Relaxed structures: AgIn2 with Pb on 4 of 16 In sites

The cell and atoms relaxed within their starting symmetry. The learned potential PET-MAD chose the sites of any additives.

The crystal (Ag8In12Pb4), relaxed in r2SCAN:
{"group": "P-1", "cell": {"a": 9.024, "b": 9.028, "c": 9.059, "alpha": 101.37, "beta": 113.61, "gamma": 113.55}, "sites": [["Ag", "2i", 0.2502, 0.2429, 0.5055], ["Ag", "2i", 0.2526, 0.0058, 0.2497], ["Ag", "2i", 0.2731, 0.5072, 0.7629], ["Ag", "2i", 0.2752, 0.7711, 0.0076], ["In", "2i", 0.0872, 0.8696, 0.4638], ["In", "2i", 0.0922, 0.9681, 0.8758], ["In", "2i", 0.396, 0.8668, 0.7685], ["In", "2i", 0.3961, 0.2708, 0.8729], ["In", "2i", 0.4149, 0.3766, 0.2967], ["In", "2i", 0.4169, 0.7952, 0.3728], ["Pb", "2i", 0.0942, 0.4722, 0.3708], ["Pb", "2i", 0.1005, 0.3783, 0.9763]]}
